Relaxed structures from a DFT study of interstitial H near the interface of amorphous HfO2 on amorphous InGa3Zn2O8

They can include metastable forms and reference structures, such as a clean host or a free molecule. Learned potentials proposed many of the starting structures, and made any amorphous part.

A periodic cell (Ga30HHf40In10O160Zn20, charge +1), relaxed in r2SCAN:
261
Lattice="11 0 0 0 11 0 0 0 25.96" pbc="T T T"
O 6.334 8.351 0.004
Ga 0.872 4.807 0.235
O 0.988 1.238 0.25
Ga 1.853 9.21 0.641
O 4.537 5.73 0.748
O 4.336 10.981 0.663
O 0.6 7.905 0.763
O 3.52 8.417 0.937
Zn 4.78 1.886 1
In 9.508 2.58 1.041
O 10.265 5.755 0.958
O 7.676 9.924 1.367
Zn 7.267 0.818 1.741
O 1.847 5.46 1.719
O 7.19 5.865 1.724
Zn 7.092 7.945 1.804
In 9.761 9.835 1.837
O 0.987 10.341 1.904
O 6.255 2.612 2.127
Zn 5.728 4.572 2.113
Ga 4.527 9.771 2.104
Ga 1.408 1.298 2.168
O 3.169 2.023 2.196
O 0.519 2.975 2.285
Ga 0.508 6.731 2.284
O 9.091 7.763 2.334
O 9.353 0.912 2.41
In 3.488 6.751 2.495
O 8.866 3.746 2.639
Ga 8.891 5.628 2.574
Zn 2.683 3.833 2.697
O 5.246 8.08 2.89
O 5.762 0.058 3.009
O 1.704 7.882 3.099
O 4.262 4.892 3.398
O 3.312 10.177 3.432
O 10.601 5.763 3.578
Zn 4.045 0.997 3.733
Zn 7.526 2.828 3.68
Ga 1.483 9.668 3.732
Ga 0.161 4.015 3.83
O 10.284 9.677 3.976
O 1.172 0.754 4.051
O 8.163 6.091 4.311
In 10.076 0.819 4.488
O 1.897 4.196 4.522
In 9.08 7.971 4.507
Ga 6.75 10.658 4.487
Ga 5.486 7.898 4.732
O 7.129 8.9 4.703
O 8.009 1.009 4.916
O 3.404 6.864 4.87
O 10.255 2.95 5.024
O 6.567 3.583 5.109
Ga 3.434 5.024 5.174
O 3.679 1.958 5.289
Ga 7.201 5.205 5.561
O 1.61 9.313 5.577
O 5.862 6.435 5.727
O 5.873 0.25 5.983
In 1.89 1.249 6.033
Ga 2.747 8.017 6.12
Zn 5.045 2.906 6.2
O 4.565 8.698 6.311
O 10.819 0.34 6.539
O 9.755 7.913 6.461
Zn 0.028 9.331 6.706
Ga 7.46 1.125 6.776
Ga 10.442 3.414 6.795
O 4.041 4.523 6.851
Ga 4.735 10.382 7.112
O 1.048 2.665 7.321
O 7.937 5.199 7.273
O 10.536 5.162 7.279
O 3.022 0.006 7.391
Zn 5.649 7.239 7.426
O 6.312 2.333 7.578
O 9.085 2.324 7.555
Ga 9.119 6.628 7.62
O 2.026 7.455 7.713
O 8.325 10.764 7.767
Ga 9.938 0.641 8.206
O 7.407 7.661 8.213
Zn 0.922 5.897 8.279
O 5.784 10.41 8.601
In 7.69 3.617 8.681
O 0.387 9.851 8.662
Ga 4.193 4.672 8.79
Ga 7.447 9.431 8.846
O 4.54 6.665 8.886
Ga 2.2 10.348 8.912
Zn 1.765 2.672 9.028
O 3.768 2.868 9.144
Zn 5.471 1.534 9.179
O 10.203 6.917 9.205
Ga 2.848 7.404 9.449
O 6.004 4.633 9.581
O 2.365 5.475 9.592
O 3.469 9.187 9.573
O 1.952 0.79 9.979
O 9.919 1.027 10.038
Ga 10.714 8.713 10.015
O 7.181 2.054 10.084
O 8.94 9.353 10.121
In 6.327 6.649 10.188
O 8.864 4.173 10.441
O 6.424 8.839 10.476
O 1.338 7.861 10.592
Ga 9.559 5.884 10.674
Ga 4.867 9.892 10.685
O 4.846 0.712 10.781
O 1.135 3.158 10.768
Ga 8.311 0.932 11.006
Zn 0.494 0.471 11.156
In 3.326 2.013 11.204
O 8.153 6.875 11.177
Ga 1.848 4.828 11.411
Zn 7.228 3.474 11.556
O 3.547 4.048 11.67
O 10.979 5.343 11.683
Ga 7.95 8.816 11.681
O 0.083 9.626 11.845
O 5.085 6.703 11.867
In 10.277 3.149 12.011
O 7.688 10.689 12.207
O 4.515 9.382 12.398
O 8.362 2.104 12.496
Ga 4.741 5.079 12.515
Ga 1.143 8.068 12.488
O 0.003 1.309 12.845
O 2.108 6.35 12.808
O 2.84 0.973 12.939
O 6.229 4.122 12.976
Zn 5.694 8.072 13.197
O 1.298 3.756 13.338
O 10.591 7.439 13.399
O 7.595 8.259 13.376
Zn 10.365 10.412 13.463
Zn 3.461 10.242 13.643
O 9.709 4.21 13.791
Hf 0.242 5.548 13.858
Hf 7.419 0.813 14.078
Hf 1.595 1.986 14.1
O 2.114 8.64 14.055
O 4.281 5.255 14.356
Zn 8.928 7.492 14.527
O 5.74 2.026 14.702
Hf 3.177 6.941 14.697
O 8.909 10.675 14.733
Hf 5.698 4.016 15.038
O 4.918 7.956 14.973
O 0.492 10.74 15.058
O 8.495 2.144 15.324
O 6.119 10.62 15.277
O 1.653 5.695 15.351
O 3.075 2.496 15.501
O 3.285 10.608 15.538
O 7.29 5.072 15.578
O 10.057 5.971 15.601
O 0.472 2.126 15.791
Hf 9.097 4.117 15.771
Hf 9.945 0.84 16.1
Hf 4.61 0.997 16.11
O 7.944 7.893 16.15
Hf 1.565 9.459 16.151
Hf 6.162 8.867 16.423
O 2.704 7.677 16.599
O 10.991 8.11 16.71
O 5.401 3.932 17.031
O 10.945 4.107 17.017
Hf 0.674 6.205 17.062
Hf 1.839 2.986 17.161
O 5.466 7.182 17.549
O 10.095 10.38 17.508
O 5.949 1.196 17.624
O 8.422 4.265 17.694
Hf 9.13 8.487 17.736
Hf 6.832 5.627 17.791
O 9.513 1.819 17.887
O 3.489 1.858 17.897
O 4.934 9.707 17.943
O 7.481 9.687 17.914
O 2.13 10.096 17.907
O 2.175 4.83 18.006
Hf 3.681 8.075 18.428
O 1.035 1.803 18.608
O 8.233 6.837 18.671
Hf 5.281 2.837 18.798
Hf 10.033 3.64 18.858
O 10.745 5.756 18.887
O 1.651 7.508 18.983
Hf 6.391 10.917 19.219
Hf 10.043 0.404 19.257
Hf 2.658 0.493 19.32
O 6.051 4.779 19.412
O 10.134 8.432 19.542
O 3.833 6.465 19.692
O 6.909 2.093 19.808
Hf 1.776 5.621 19.911
O 4.621 0.915 20.004
O 3.235 9.406 20.105
O 8.34 10.791 20.134
O 8.832 4.515 20.229
O 0.754 10.795 20.195
O 0.707 3.903 20.303
O 4.179 3.429 20.423
Hf 9.466 6.479 20.42
O 9.798 2.082 20.477
Hf 0.966 8.763 20.503
O 6.129 9.716 20.956
O 2.36 1.601 21.145
Hf 4.746 5.305 21.162
Hf 7.651 3.226 21.286
O 0.411 6.785 21.26
O 8.053 7.657 21.308
Hf 0.542 2.287 21.462
O 2.651 5.564 21.744
Hf 8.086 9.597 21.806
Hf 4.351 9.012 21.864
O 10.251 9.467 21.916
Hf 4.232 1.976 21.967
O 6.645 4.864 21.975
O 5.306 7.151 22.046
O 2.27 8.424 22.174
O 9.155 5.66 22.44
O 6.24 2.099 22.506
O 4.205 10.927 22.517
O 4.251 3.946 22.892
Hf 7.26 6.629 22.924
O 8.659 2.846 23.022
O 0.449 3.512 23.056
Hf 1.633 6.733 23.072
O 0.456 0.923 23.244
O 7.287 8.64 23.535
O 8.67 10.745 23.495
Hf 10.637 10.136 23.709
Hf 9.64 4.408 23.932
O 0.268 8.163 23.94
O 3.204 1.697 24.006
O 4.295 8.909 24.035
Hf 7.102 2.148 24.407
O 3.146 6.358 24.383
Hf 1.339 2.321 24.503
O 0.329 5.747 24.541
O 5.845 5.909 24.486
O 6.071 0.267 24.644
Hf 3.967 10.839 24.558
O 8.537 6.363 24.709
Hf 4.188 4.479 24.764
O 1.935 10.223 25.072
Hf 7.512 9.938 25.174
O 8.151 3.775 25.306
O 5.449 2.979 25.392
Hf 10.184 7.326 25.399
Hf 4.675 7.422 25.361
O 10.751 3.378 25.531
O 2.366 3.866 25.451
O 9.61 9.381 25.538
Zn 7.219 5.39 25.842
H 1.356 0.352 25.855
O 8.178 1.154 25.875

A periodic cell (Ga30HHf40In10O160Zn20, charge +1), relaxed in r2SCAN:
261
Lattice="11 0 0 0 11 0 0 0 25.96" pbc="T T T"
O 6.348 8.368 0.043
O 1.008 1.213 0.209
Ga 1.874 9.171 0.636
Ga 0.833 4.454 0.68
O 4.54 5.718 0.749
O 4.505 10.993 0.677
O 0.628 7.863 0.754
Zn 4.551 1.997 0.958
In 9.285 2.554 0.957
O 10.322 5.676 0.981
O 3.549 8.409 0.952
O 7.713 9.997 1.434
Zn 6.809 0.754 1.532
O 7.21 5.862 1.714
Zn 7.134 7.954 1.823
In 9.807 9.857 1.81
O 1.907 5.486 1.855
O 1.042 10.277 1.899
Ga 1.115 1.304 2.14
O 6.133 2.614 2.103
Zn 5.718 4.6 2.079
Ga 4.521 9.742 2.118
O 3.04 1.965 2.194
O 0.642 3.221 2.243
O 10.031 0.998 2.263
Ga 0.526 6.748 2.294
O 9.124 7.758 2.307
In 3.498 6.751 2.524
O 8.796 3.687 2.614
Ga 8.895 5.58 2.576
Zn 2.783 3.756 2.86
O 5.276 8.06 2.889
O 5.713 0.041 3.051
O 1.697 7.882 3.143
O 4.317 4.898 3.45
O 3.336 10.107 3.477
Zn 7.412 2.803 3.632
O 10.587 5.793 3.596
Zn 3.94 0.962 3.703
Ga 1.498 9.674 3.724
Ga 0.262 4.11 3.903
O 10.252 9.704 3.969
O 1.204 0.776 4.053
O 8.152 6.08 4.292
In 10.114 0.835 4.485
In 9.098 7.959 4.478
Ga 6.781 10.643 4.463
O 1.962 4.243 4.636
Ga 5.495 7.896 4.736
O 7.145 8.886 4.698
O 8.037 1.022 4.811
O 3.446 6.916 4.877
O 10.329 2.975 5
O 6.586 3.559 5.135
Ga 3.521 5.092 5.229
O 3.689 1.94 5.282
Ga 7.208 5.195 5.558
O 1.611 9.351 5.585
O 5.862 6.422 5.732
O 5.935 0.257 5.971
In 1.904 1.24 6.046
Ga 2.767 8.071 6.123
Zn 5.045 2.886 6.203
O 4.596 8.718 6.323
O 9.771 7.908 6.436
O 10.829 0.35 6.533
Ga 7.497 1.157 6.734
Zn 0.02 9.339 6.698
Ga 10.467 3.42 6.786
O 4.09 4.524 6.884
Ga 4.778 10.408 7.1
O 1.05 2.647 7.339
O 7.952 5.206 7.268
O 10.556 5.168 7.265
O 3.058 0.012 7.396
Zn 5.666 7.245 7.43
O 9.089 2.331 7.513
O 6.328 2.331 7.573
Ga 9.129 6.639 7.608
O 2.057 7.462 7.705
O 8.344 10.778 7.734
Ga 9.951 0.651 8.197
O 7.426 7.675 8.198
Zn 0.941 5.91 8.265
O 5.807 10.424 8.601
In 7.698 3.623 8.671
O 0.409 9.858 8.652
Ga 4.215 4.673 8.814
Ga 7.465 9.446 8.828
O 4.56 6.669 8.895
Ga 2.224 10.352 8.913
Zn 1.783 2.677 9.037
Zn 5.495 1.526 9.175
O 3.785 2.867 9.153
O 10.219 6.926 9.19
Ga 2.865 7.409 9.449
O 6.024 4.635 9.604
O 2.377 5.481 9.589
O 3.487 9.191 9.582
O 1.972 0.792 9.983
O 9.932 1.041 10.025
Ga 10.728 8.724 10.004
O 7.199 2.061 10.073
O 8.952 9.369 10.103
In 6.34 6.659 10.196
O 8.876 4.179 10.428
O 6.437 8.844 10.466
O 1.348 7.868 10.585
Ga 9.573 5.889 10.657
Ga 4.884 9.896 10.692
O 4.871 0.717 10.787
O 1.138 3.164 10.769
Ga 8.325 0.94 10.998
Zn 0.507 0.481 11.152
In 3.35 2.015 11.206
O 8.174 6.887 11.163
Ga 1.853 4.833 11.411
Zn 7.228 3.482 11.547
O 3.554 4.055 11.664
O 10.985 5.352 11.677
Ga 7.963 8.825 11.668
O 0.085 9.633 11.834
O 5.096 6.71 11.872
In 10.28 3.154 12.005
O 7.701 10.694 12.195
O 4.534 9.395 12.407
O 8.365 2.111 12.488
Ga 4.748 5.085 12.514
Ga 1.146 8.073 12.481
O 0.009 1.313 12.841
O 2.109 6.355 12.804
O 2.848 0.979 12.938
O 6.226 4.114 12.977
Zn 5.705 8.078 13.205
O 1.3 3.767 13.335
O 10.596 7.45 13.397
O 7.605 8.264 13.361
Zn 10.359 10.415 13.451
Zn 3.463 10.244 13.645
O 9.706 4.215 13.781
Hf 0.236 5.555 13.853
O 2.118 8.645 14.047
Hf 7.413 0.816 14.07
Hf 1.602 1.998 14.094
O 4.272 5.257 14.35
Zn 8.93 7.507 14.525
O 5.735 2.021 14.699
Hf 3.171 6.942 14.694
O 8.899 10.677 14.723
Hf 5.675 4.008 15.04
O 4.912 7.956 14.972
O 0.471 10.72 15.054
O 8.492 2.146 15.312
O 1.641 5.701 15.347
O 6.113 10.619 15.279
O 3.08 2.51 15.497
O 3.272 10.614 15.538
O 7.265 5.071 15.575
O 10.042 5.976 15.592
O 0.482 2.107 15.786
Hf 9.076 4.125 15.757
Hf 9.938 0.837 16.091
Hf 4.603 0.996 16.109
O 7.932 7.906 16.14
Hf 1.553 9.453 16.146
Hf 6.147 8.866 16.429
O 2.695 7.677 16.597
O 10.979 8.106 16.71
O 5.385 3.919 17.034
O 10.927 4.099 17
Hf 0.658 6.2 17.059
Hf 1.828 2.981 17.159
O 5.451 7.173 17.549
O 10.067 10.374 17.5
O 5.931 1.188 17.63
O 8.405 4.257 17.681
Hf 9.112 8.481 17.733
Hf 6.808 5.612 17.796
O 3.47 1.849 17.893
O 9.495 1.811 17.877
O 4.914 9.698 17.947
O 7.461 9.677 17.928
O 2.1 10.098 17.901
O 2.152 4.824 18.007
Hf 3.663 8.065 18.429
O 1.015 1.804 18.606
O 8.213 6.828 18.662
Hf 5.257 2.827 18.807
Hf 10.016 3.63 18.845
O 10.723 5.748 18.881
O 1.63 7.501 18.982
Hf 10.012 0.392 19.249
Hf 6.367 10.911 19.229
Hf 2.634 0.486 19.315
O 6.032 4.763 19.418
O 10.109 8.427 19.541
O 3.809 6.455 19.691
O 6.887 2.083 19.812
Hf 1.746 5.613 19.915
O 4.594 0.913 20.004
O 3.213 9.406 20.095
O 8.318 10.781 20.144
O 8.806 4.506 20.207
O 0.719 10.79 20.196
O 0.679 3.892 20.305
O 4.146 3.427 20.428
Hf 9.437 6.472 20.413
O 9.767 2.073 20.465
Hf 0.945 8.755 20.504
O 6.105 9.715 20.968
O 2.328 1.591 21.139
Hf 4.706 5.302 21.173
Hf 7.626 3.239 21.278
O 0.378 6.78 21.261
O 8.024 7.65 21.303
Hf 0.507 2.264 21.451
O 2.62 5.559 21.745
Hf 8.063 9.585 21.812
Hf 4.319 9.004 21.863
O 10.227 9.434 21.93
Hf 4.18 1.981 21.971
O 6.594 4.851 21.982
O 5.281 7.148 22.043
O 2.252 8.414 22.156
O 9.081 5.625 22.417
O 6.184 2.106 22.487
O 4.162 10.923 22.517
O 4.187 3.95 22.914
Hf 7.238 6.612 22.92
O 8.603 2.835 23.02
O 0.399 3.48 23.045
Hf 1.599 6.719 23.085
O 0.452 0.898 23.245
O 7.283 8.62 23.546
O 8.66 10.737 23.504
Hf 10.622 10.123 23.712
Hf 9.636 4.414 23.932
O 3.182 1.696 24.018
O 0.337 8.205 23.989
O 4.316 8.904 24.036
Hf 7.024 2.149 24.362
O 0.226 5.748 24.383
O 3.132 6.37 24.399
Hf 1.308 2.328 24.495
O 5.829 5.908 24.487
O 6.091 0.242 24.574
Hf 3.994 10.84 24.553
O 8.536 6.348 24.718
Hf 4.104 4.498 24.788
O 2.032 10.222 25.112
Hf 7.532 9.912 25.171
O 8.105 3.75 25.311
O 5.381 2.971 25.373
Hf 10.244 7.243 25.385
Hf 4.691 7.426 25.362
O 2.311 3.846 25.544
O 9.6 9.352 25.537
O 10.696 3.322 25.552
H 1.453 0.344 25.847
Zn 7.203 5.396 25.831
O 8.04 1.136 25.91

A periodic cell (Ga30HHf40In10O160Zn20, charge +1), relaxed in r2SCAN:
261
Lattice="11 0 0 0 11 0 0 0 25.96" pbc="T T T"
O 6.271 8.367 0.019
Ga 0.907 4.844 0.124
H 0.417 0.373 0.344
Ga 1.835 9.364 0.568
O 4.356 0 0.652
O 4.524 5.75 0.756
O 10.325 5.86 0.905
O 0.415 8.208 0.894
O 3.446 8.457 0.909
Zn 4.848 1.883 0.966
In 9.637 2.383 1.008
O 7.662 9.908 1.37
O 1.843 5.507 1.634
O 7.195 5.824 1.711
O 1.015 10.628 1.745
Zn 7.263 0.797 1.781
Zn 7.062 7.938 1.789
In 9.754 9.763 1.803
Zn 5.713 4.558 2.09
Ga 4.479 9.785 2.082
O 3.262 2.058 2.22
O 6.264 2.612 2.171
Ga 0.518 6.775 2.234
O 0.589 2.804 2.255
O 9.012 7.729 2.373
O 9.312 0.826 2.477
Ga 1.613 1.254 2.476
Ga 8.91 5.624 2.528
In 3.495 6.755 2.482
O 9.024 3.718 2.569
Zn 2.671 3.881 2.596
O 5.198 8.102 2.904
O 5.762 0.019 3.035
O 1.73 7.893 3.08
O 4.247 4.88 3.377
O 3.231 10.281 3.36
O 10.635 5.75 3.51
Zn 7.625 2.877 3.62
Ga 0.1 3.956 3.735
Zn 4.198 1.038 3.771
Ga 1.479 9.612 3.806
O 10.411 9.598 3.91
O 1.183 0.679 4.202
O 8.222 6.003 4.313
O 1.858 4.136 4.429
In 10.076 0.749 4.522
In 9.12 7.903 4.506
Ga 6.779 10.6 4.496
Ga 5.51 7.865 4.729
O 7.161 8.842 4.694
O 3.365 6.793 4.881
O 8.031 0.923 4.957
O 10.243 2.909 4.993
O 6.635 3.519 5.091
Ga 3.378 4.95 5.14
O 3.691 1.968 5.3
Ga 7.224 5.157 5.553
O 1.642 9.243 5.629
O 5.882 6.389 5.699
O 5.861 0.194 5.973
In 1.937 1.23 6.11
Zn 5.08 2.914 6.188
Ga 2.763 7.928 6.16
O 4.578 8.637 6.307
O 9.764 7.889 6.463
O 10.826 0.292 6.574
Ga 7.445 1.078 6.78
Ga 10.441 3.394 6.761
O 4.028 4.497 6.827
Zn 0.062 9.28 6.763
Ga 4.748 10.317 7.12
O 1.052 2.668 7.316
O 10.536 5.138 7.265
O 7.931 5.173 7.276
Zn 5.671 7.162 7.416
O 3.046 10.96 7.418
O 9.092 2.304 7.544
O 6.31 2.3 7.571
Ga 9.12 6.599 7.623
O 2.019 7.407 7.748
O 8.316 10.735 7.786
Ga 9.921 0.626 8.21
O 7.413 7.627 8.21
Zn 0.91 5.849 8.308
O 5.789 10.37 8.609
In 7.698 3.583 8.676
O 0.411 9.798 8.689
Ga 4.186 4.638 8.781
O 4.541 6.624 8.876
Ga 7.453 9.391 8.86
Ga 2.214 10.305 8.941
Zn 1.747 2.659 9.037
O 3.757 2.839 9.137
Zn 5.458 1.51 9.173
O 10.204 6.879 9.209
Ga 2.85 7.358 9.476
O 6.004 4.596 9.573
O 2.365 5.435 9.609
O 3.479 9.141 9.595
O 1.946 0.769 9.97
O 9.908 0.996 10.037
Ga 10.722 8.679 10.039
O 7.175 2.022 10.073
O 8.947 9.308 10.132
In 6.318 6.613 10.198
O 8.862 4.145 10.438
O 6.43 8.804 10.483
O 1.339 7.821 10.614
Ga 9.553 5.856 10.681
Ga 4.879 9.863 10.693
O 4.836 0.685 10.773
O 1.119 3.128 10.771
Ga 8.304 0.91 11.011
Zn 0.49 0.455 11.153
In 3.316 1.982 11.209
O 8.143 6.84 11.185
Ga 1.839 4.783 11.436
Zn 7.2 3.452 11.534
O 3.545 4.012 11.679
O 10.975 5.32 11.688
Ga 7.953 8.784 11.695
O 5.056 6.689 11.86
O 0.091 9.609 11.855
In 10.254 3.139 12.021
O 7.692 10.661 12.209
O 4.537 9.373 12.411
O 8.331 2.093 12.493
Ga 4.719 5.066 12.524
Ga 1.142 8.045 12.503
O 10.966 1.295 12.826
O 2.113 6.324 12.826
O 2.801 0.935 12.927
O 6.234 4.137 12.957
Zn 5.693 8.043 13.206
O 1.288 3.727 13.328
O 10.588 7.416 13.398
O 7.596 8.224 13.39
Zn 10.36 10.405 13.463
Zn 3.466 10.227 13.643
O 9.704 4.202 13.802
Hf 0.246 5.529 13.865
Hf 7.405 0.807 14.079
Hf 1.557 1.944 14.104
O 2.108 8.628 14.063
O 4.296 5.249 14.369
Zn 8.914 7.44 14.55
O 5.72 2.031 14.693
Hf 3.175 6.929 14.715
O 8.914 10.681 14.731
Hf 5.744 4.026 15.027
O 4.912 7.95 14.98
O 0.528 10.815 15.041
O 8.455 2.147 15.322
O 6.114 10.624 15.264
O 1.655 5.673 15.364
O 3.025 2.453 15.496
O 3.296 10.588 15.534
O 7.33 5.082 15.564
O 10.064 5.971 15.602
O 0.395 2.214 15.763
Hf 9.125 4.098 15.793
Hf 9.933 0.867 16.092
Hf 4.6 1.002 16.109
Hf 1.557 9.48 16.143
O 7.932 7.88 16.176
Hf 6.158 8.883 16.427
O 2.676 7.681 16.607
O 10.977 8.134 16.698
O 5.41 3.969 17.011
O 10.954 4.15 17.047
Hf 1.825 3.023 17.149
Hf 0.678 6.235 17.066
O 10.113 10.408 17.491
O 5.954 1.23 17.604
O 5.458 7.218 17.556
O 8.43 4.305 17.702
Hf 9.128 8.516 17.742
Hf 6.845 5.672 17.779
O 3.495 1.898 17.886
O 9.507 1.86 17.865
O 4.931 9.749 17.922
O 7.491 9.727 17.898
O 2.135 10.114 17.888
O 2.178 4.862 18.018
Hf 3.668 8.122 18.43
O 1.035 1.837 18.582
O 8.229 6.878 18.692
Hf 5.289 2.874 18.779
Hf 10.039 3.683 18.874
O 10.744 5.812 18.895
O 1.643 7.567 19.009
Hf 10.04 0.441 19.237
Hf 6.406 10.96 19.215
Hf 2.686 0.518 19.297
O 6.06 4.821 19.394
O 10.119 8.488 19.559
O 3.831 6.51 19.685
O 6.926 2.134 19.782
Hf 1.774 5.672 19.915
O 4.645 0.953 19.98
O 3.254 9.466 20.09
O 8.35 10.833 20.137
O 8.838 4.56 20.24
O 0.75 10.843 20.178
O 0.708 3.959 20.316
O 9.82 2.122 20.44
O 4.2 3.469 20.413
Hf 9.457 6.524 20.436
Hf 0.942 8.823 20.527
O 6.14 9.753 20.935
O 2.397 1.641 21.071
Hf 4.75 5.346 21.148
Hf 7.641 3.268 21.272
O 0.394 6.833 21.286
O 8.065 7.706 21.338
Hf 0.576 2.286 21.417
O 2.656 5.616 21.744
Hf 4.371 9.059 21.846
Hf 8.109 9.658 21.832
Hf 4.226 2.02 21.958
O 6.643 4.91 21.965
O 5.301 7.189 22.037
O 10.241 9.506 21.986
O 2.284 8.47 22.143
O 6.235 2.147 22.482
O 9.136 5.688 22.463
O 4.217 10.97 22.496
O 4.246 3.981 22.88
Hf 7.238 6.678 22.932
O 0.518 0.894 23.044
O 8.691 2.832 22.965
O 0.471 3.434 23.089
Hf 1.641 6.802 23.057
O 7.222 8.707 23.518
O 8.637 10.831 23.523
Hf 10.634 10.241 23.795
Hf 9.647 4.396 23.891
O 3.155 1.733 23.965
O 0.369 8.274 24.024
O 4.264 8.932 24.019
Hf 7.11 2.17 24.375
O 3.091 6.335 24.418
Hf 1.221 2.168 24.503
O 0.318 5.79 24.47
O 5.801 5.94 24.474
Hf 3.944 10.887 24.526
O 6.048 0.312 24.62
O 8.502 6.505 24.722
Hf 4.137 4.459 24.754
O 1.962 10.38 25.014
O 8.104 3.858 25.161
Hf 7.457 9.955 25.17
Hf 4.628 7.441 25.338
O 5.444 3.005 25.385
Hf 10.187 7.368 25.37
O 10.751 3.443 25.541
O 2.336 3.753 25.461
O 9.505 9.364 25.499
O 10.934 0.934 25.665
Zn 7.2 5.437 25.802
O 8.074 1.222 25.937
